Relaxed structures: P6/mmm ThNi2(10-11) on I41/amd Mo2N(100)

5 cells of ThNi2(10-11) on 3 of Mo2N(100), with [1-10-1] along [001]; the film is strained by +0.1% and −3.6% in the plane and +2.6% along its normal. The learned potential PET-MAD placed the film on the substrate, for up to three pairs of terminations. DFT then relaxed up to 6 Å on each side of the interface, with the rest of the substrate held and the rest of the film rigid, and the same atoms of each slab alone.

The interface (72 Mo, 36 N, 50 Ni and 25 Th atoms), relaxed in r2SCAN+rVV10:
183
Lattice="0 7.9133 0 -12.7657 0 0 0 0 38.4" pbc="T T F"
N -10.639 0.152 7.402
N -6.384 0.152 7.402
N -2.128 0.152 7.402
N -8.511 5.768 7.401
N -4.256 5.768 7.401
N -0.001 5.768 7.401
Mo -10.638 5.973 7.692
Mo -6.382 5.973 7.692
Mo -2.127 5.973 7.692
Mo -8.512 7.864 7.695
Mo -4.257 7.864 7.695
Mo -0.002 7.864 7.695
Mo -10.639 2.135 7.8
Mo -6.383 2.135 7.8
Mo -2.128 2.135 7.8
Mo -12.764 3.792 7.8
Mo -8.508 3.792 7.8
Mo -4.253 3.792 7.8
Mo -8.514 6.005 9.653
Mo -4.259 6.005 9.653
Mo -0.004 6.005 9.653
Mo -10.635 7.835 9.65
Mo -6.379 7.835 9.65
Mo -2.124 7.835 9.65
Mo -8.51 1.75 9.792
Mo -4.255 1.75 9.792
Mo 0.001 1.75 9.792
N -10.639 2.045 9.786
N -6.384 2.045 9.786
N -2.129 2.045 9.786
N -8.51 3.882 9.784
N -4.255 3.882 9.784
N 0 3.882 9.784
Mo -10.636 4.178 9.788
Mo -6.38 4.178 9.788
Mo -2.125 4.178 9.788
N -8.517 5.954 11.802
N -4.261 5.954 11.802
N -0.006 5.954 11.802
N -10.64 7.891 11.801
N -6.385 7.891 11.801
N -2.13 7.891 11.801
Mo -12.763 0.13 11.894
Mo -8.508 0.13 11.894
Mo -4.253 0.13 11.894
Mo -10.639 2.078 11.888
Mo -6.384 2.078 11.888
Mo -2.129 2.078 11.888
Mo -8.51 3.855 11.889
Mo -4.254 3.855 11.889
Mo 0.001 3.855 11.889
Mo -10.639 5.805 11.894
Mo -6.384 5.805 11.894
Mo -2.128 5.805 11.894
Mo -8.498 6.04 13.941
Mo -0.008 6.047 13.944
Mo -10.635 7.803 13.942
Mo -8.514 1.884 13.968
Mo -4.249 1.9 14.017
Mo -0.003 1.898 13.973
N -10.644 1.956 14.014
N -6.384 1.969 14.033
N -2.129 1.958 14.002
Mo -10.648 4.034 13.974
N -8.507 3.965 14.011
Mo -6.364 4.049 13.992
N -4.253 3.974 14.016
Mo -2.131 4.035 13.986
N 0 3.977 14.012
Mo -4.256 6.039 13.97
Mo -6.377 7.807 13.953
Mo -2.127 7.798 13.951
Mo -4.258 0.114 16.115
Mo -12.764 0.157 16.081
Mo -8.514 0.154 16.051
Mo -8.513 3.867 16.098
Mo -10.634 5.778 16.072
Mo -6.362 5.797 16.117
Mo -2.148 5.757 16.128
N -12.763 5.954 16.064
N -8.505 5.959 16.076
N -10.638 7.893 16.084
N -6.39 7.893 16.108
N -2.125 7.869 16.065
Mo -10.644 2.075 16.165
Mo -6.372 2.083 16.16
Mo -2.138 2.066 16.166
Mo -4.269 3.851 16.219
Mo -0.013 3.853 16.181
N -4.252 5.936 16.189
Mo -8.503 1.884 18.135
Mo -12.704 6.041 18.106
Mo -8.555 6.015 18.123
Mo -10.636 7.811 18.134
Mo -2.041 7.782 18.106
Mo -4.254 1.733 18.162
Mo -10.624 4.13 18.165
Mo -2.117 4.059 18.223
Mo -6.426 4.16 18.201
Mo -6.446 7.884 18.172
Mo -0.019 1.82 18.262
N -2.155 1.938 18.296
N -10.644 2.021 18.322
N -12.752 3.934 18.323
N -4.268 3.943 18.326
N -8.523 3.954 18.321
N -6.385 2.053 18.396
Mo -4.253 6.117 18.366
Ni -1.913 5.983 19.843
Ni -8.563 7.869 19.833
Ni -10.393 6.14 19.97
Ni -12.619 7.694 19.96
Ni -8.661 4.006 20.215
Ni -4.982 0.204 20.276
Ni -6.996 1.849 20.347
Th -10.329 1.664 20.799
Th -4.677 3.38 20.789
Ni -0.499 2.115 20.886
Ni -2.163 3.854 20.941
Th -12.414 4.727 20.92
Th -6.966 6.16 20.946
Th -2.416 0.394 20.996
Ni -3.995 6.007 21.089
Ni -7.869 0.664 22.301
Ni -10.091 4.099 22.27
Ni -12.763 7.207 22.396
Ni -2.561 2.377 22.777
Ni -5.41 5.261 22.999
Th -7.634 3.305 23.195
Th -10.145 6.749 23.167
Th -5.134 0.311 23.268
Th -2.446 5.198 23.337
Th -12.696 1.932 23.484
Ni -9.842 1.765 23.646
Ni -4.605 3.135 23.744
Ni -12.182 4.962 23.722
Ni -7.356 6.574 23.735
Ni -2.074 0.119 23.759
Ni -11.03 0.671 25.437
Ni -5.924 2.253 25.437
Ni -0.818 3.836 25.437
Ni -8.477 5.419 25.437
Ni -3.371 7.001 25.437
Th -8.138 0.427 25.877
Th -3.032 2.009 25.877
Th -10.692 3.592 25.877
Th -5.585 5.175 25.877
Th -0.479 6.757 25.877
Ni -5.251 0.181 26.315
Ni -0.144 1.764 26.315
Ni -7.804 3.347 26.315
Ni -2.698 4.929 26.315
Ni -10.357 6.512 26.315
Ni -1.307 0.766 28.089
Ni -8.967 2.349 28.089
Ni -3.86 3.932 28.089
Ni -11.52 5.514 28.089
Ni -6.414 7.097 28.089
Th -11.15 0.557 28.395
Th -6.044 2.14 28.395
Th -0.937 3.723 28.395
Th -8.597 5.305 28.395
Th -3.49 6.888 28.395
Ni -8.214 0.341 29.099
Ni -3.108 1.924 29.099
Ni -10.767 3.506 29.099
Ni -5.661 5.089 29.099
Ni -0.555 6.672 29.099
Ni -4.462 0.772 30.652
Ni -12.121 2.355 30.652
Ni -7.015 3.937 30.652
Ni -1.909 5.52 30.652
Ni -9.568 7.103 30.652
Ni -11.698 0.078 31.079
Th -1.656 0.472 31.104
Ni -6.591 1.661 31.079
Th -9.315 2.054 31.104
Ni -1.485 3.244 31.079
Th -4.209 3.637 31.104
Ni -9.144 4.826 31.079
Th -11.868 5.22 31.104
Ni -4.038 6.409 31.079
Th -6.762 6.802 31.104

The strained slab of P6/mmm ThNi2(10-11) alone (50 Ni and 25 Th atoms), relaxed in r2SCAN+rVV10:
75
Lattice="0 7.9133 0 -12.7657 0 0 0 0 24" pbc="T T F"
Th -1.94 0.346 6.706
Th -9.6 1.927 6.707
Th -4.494 3.509 6.707
Th -12.153 5.093 6.706
Th -7.047 6.674 6.707
Ni -4.615 0.766 6.766
Ni -12.276 2.352 6.767
Ni -7.169 3.931 6.766
Ni -2.061 5.518 6.768
Ni -9.722 7.099 6.767
Ni -11.925 0.02 7.07
Ni -6.817 1.599 7.07
Ni -1.713 3.185 7.069
Ni -9.371 4.768 7.07
Ni -4.265 6.348 7.07
Ni -8.116 0.474 8.722
Ni -3.007 2.055 8.722
Ni -10.668 3.638 8.72
Ni -5.562 5.221 8.722
Ni -0.456 6.803 8.72
Th -5.154 0.29 9.38
Th -0.048 1.872 9.38
Th -7.707 3.455 9.38
Th -2.601 5.037 9.381
Th -10.26 6.621 9.38
Ni -2.23 0.065 9.783
Ni -9.891 1.649 9.783
Ni -4.783 3.231 9.783
Ni -12.443 4.814 9.783
Ni -7.337 6.397 9.783
Ni -11.064 0.642 11.558
Ni -5.957 2.224 11.558
Ni -0.851 3.807 11.558
Ni -8.511 5.39 11.558
Ni -3.404 6.972 11.558
Th -8.172 0.397 11.998
Th -3.065 1.98 11.998
Th -10.725 3.563 11.998
Th -5.619 5.145 11.998
Th -0.512 6.728 11.998
Ni -5.284 0.152 12.436
Ni -0.178 1.735 12.436
Ni -7.837 3.317 12.436
Ni -2.731 4.9 12.436
Ni -10.39 6.483 12.436
Ni -1.341 0.737 14.21
Ni -9 2.32 14.21
Ni -3.894 3.902 14.21
Ni -11.553 5.485 14.21
Ni -6.447 7.068 14.21
Th -11.183 0.528 14.516
Th -6.077 2.111 14.516
Th -0.971 3.693 14.516
Th -8.63 5.276 14.516
Th -3.524 6.859 14.516
Ni -8.247 0.312 15.22
Ni -3.141 1.895 15.22
Ni -10.801 3.477 15.22
Ni -5.694 5.06 15.22
Ni -0.588 6.643 15.22
Ni -4.495 0.743 16.773
Ni -12.154 2.325 16.773
Ni -7.048 3.908 16.773
Ni -1.942 5.491 16.773
Ni -9.601 7.073 16.773
Ni -11.731 0.049 17.2
Th -1.689 0.443 17.225
Ni -6.625 1.632 17.2
Th -9.349 2.025 17.225
Ni -1.518 3.214 17.2
Th -4.242 3.608 17.225
Ni -9.178 4.797 17.2
Th -11.902 5.191 17.225
Ni -4.071 6.38 17.2
Th -6.795 6.773 17.225
